Relaxed structures: PbSn0.25Ti0.75O3/PbZr0.25Ti0.75O3 on BiScO3(001)

Each layer is strained to the substrate's lattice, and an alloy is one ordered cell. In a superlattice, the layers' middles were held while the interfaces relaxed.

Bulk PbSn0.25Ti0.75O3, strained in its (001) plane, started from a⁻a⁻c⁻ tilts (PbSn0.25Ti0.75O3), relaxed in r2SCAN:
{"group": "P-1", "cell": {"a": 5.697, "b": 5.697, "c": 7.827, "alpha": 90.0, "beta": 90.12, "gamma": 90.0}, "sites": [["O", "2i", 0.0439, 0.0001, 0.2578], ["O", "2i", 0.2499, 0.7495, 0.5225], ["O", "2i", 0.2505, 0.25, 0.5225], ["O", "2i", 0.2555, 0.7437, 0.9737], ["O", "2i", 0.2566, 0.2551, 0.9737], ["O", "2i", 0.4618, 0.5, 0.2521], ["Pb", "2i", 0.0134, 0.5001, 0.7446], ["Pb", "2i", 0.4943, 0, 0.7448], ["Sn", "1a", 0, 0, 0], ["Ti", "1b", 0, 0, 0.5], ["Ti", "1e", 0.5, 0.5, 0], ["Ti", "1h", 0.5, 0.5, 0.5]]}

A superlattice of the two layers (72 O, 24 Pb, 3 Sn, 18 Ti and 3 Zr atoms), relaxed in r2SCAN:
120
Lattice="5.697 0 0 0 5.697 0 -0.116 -0.0013 47.187" pbc="T T T"
O 4.238 1.457 0.19
O 4.238 4.24 0.19
O 0.245 0 2.007
O 2.627 2.849 1.961
Pb 5.631 2.848 1.989
Pb 2.878 5.695 1.986
O 4.266 1.426 3.73
O 4.265 4.271 3.73
Ti -0.009 0 3.906
Ti 2.844 2.848 3.905
O 1.417 1.426 4.08
O 1.417 4.271 4.08
Pb 2.802 0 5.823
O 5.439 0 5.804
Pb 0.065 2.848 5.822
O 3.053 2.848 5.848
O 1.441 1.458 7.62
O 1.444 4.242 7.62
Sn -0.016 -0.001 7.826
Ti 2.832 2.848 7.826
O 4.22 1.454 8.032
O 4.223 4.238 8.031
O 0.229 -0.001 9.844
O 2.61 2.849 9.798
Pb 5.602 2.847 9.825
Pb 2.86 5.695 9.823
O 4.248 1.425 11.563
O 4.248 4.27 11.563
Ti -0.024 -0.001 11.739
Ti 2.824 2.848 11.739
O 1.4 1.425 11.915
O 1.4 4.27 11.915
O 5.419 -0.001 13.634
Pb 2.788 0 13.654
Pb 0.046 2.848 13.653
O 3.038 2.847 13.679
O 1.425 1.459 15.444
O 1.428 4.241 15.443
Sn -0.033 0 15.648
Ti 2.815 2.849 15.652
O 4.203 1.455 15.856
O 4.207 4.238 15.855
Pb 2.842 0.001 17.642
Pb 5.59 2.848 17.643
O 2.591 2.851 17.626
O 0.219 0.001 17.659
O 4.228 1.426 19.383
O 4.239 4.267 19.384
Ti -0.042 0.003 19.557
Ti 2.815 2.852 19.571
O 1.38 1.434 19.748
O 1.392 4.281 19.75
O 5.4 0.005 21.441
Pb 2.766 0.007 21.474
O 3.038 2.846 21.509
Pb 0.03 2.85 21.469
O 1.399 1.492 23.293
O 1.444 4.25 23.293
Zr -0.052 -0.001 23.503
Ti 2.797 2.848 23.506
O 4.148 1.445 23.715
O 4.193 4.205 23.715
O 2.552 2.849 25.507
Pb 5.573 2.845 25.535
Pb 2.826 5.69 25.531
O 0.202 5.691 25.557
O 4.207 1.418 27.258
O 4.216 4.262 27.259
Ti 2.788 2.844 27.449
Ti -0.062 5.692 27.448
O 1.359 1.425 27.638
O 1.365 4.27 27.639
O 5.372 5.695 29.337
Pb 0.003 2.846 29.362
O 3.021 2.845 29.392
Pb 2.748 5.694 29.366
O 1.402 1.468 31.181
O 1.402 4.226 31.181
Zr -0.072 -0.001 31.393
Ti 2.776 2.847 31.393
O 4.151 1.468 31.604
O 4.151 4.226 31.604
Pb 2.804 -0.001 33.422
O 2.531 2.847 33.397
Pb 5.55 2.847 33.427
O 0.181 5.695 33.45
O 4.19 1.425 35.152
O 4.19 4.269 35.152
Ti -0.083 -0.001 35.341
Ti 2.765 2.847 35.341
O 1.341 1.425 35.531
O 1.341 4.269 35.531
O 5.35 -0.001 37.232
Pb 2.726 -0.001 37.26
Pb -0.019 2.847 37.256
O 3 2.847 37.286
O 1.38 1.467 39.084
O 1.379 4.226 39.084
Zr -0.094 -0.001 39.295
Ti 2.755 2.847 39.292
O 4.129 1.468 39.503
O 4.129 4.227 39.503
Pb 2.784 -0.001 41.332
O 2.515 2.847 41.297
Pb 5.526 2.847 41.336
O 0.147 -0.002 41.362
O 4.166 1.423 43.063
O 4.166 4.271 43.063
Ti 2.739 2.847 43.239
Ti -0.105 -0.001 43.253
O 1.317 1.426 43.424
O 1.317 4.268 43.424
O 5.336 -0.001 45.157
Pb -0.028 2.847 45.173
O 2.955 2.847 45.189
Pb 2.707 5.695 45.173
O 1.344 1.457 46.967
O 1.345 4.238 46.967
Sn -0.114 -0.002 47.173
Ti 2.74 2.847 47.17
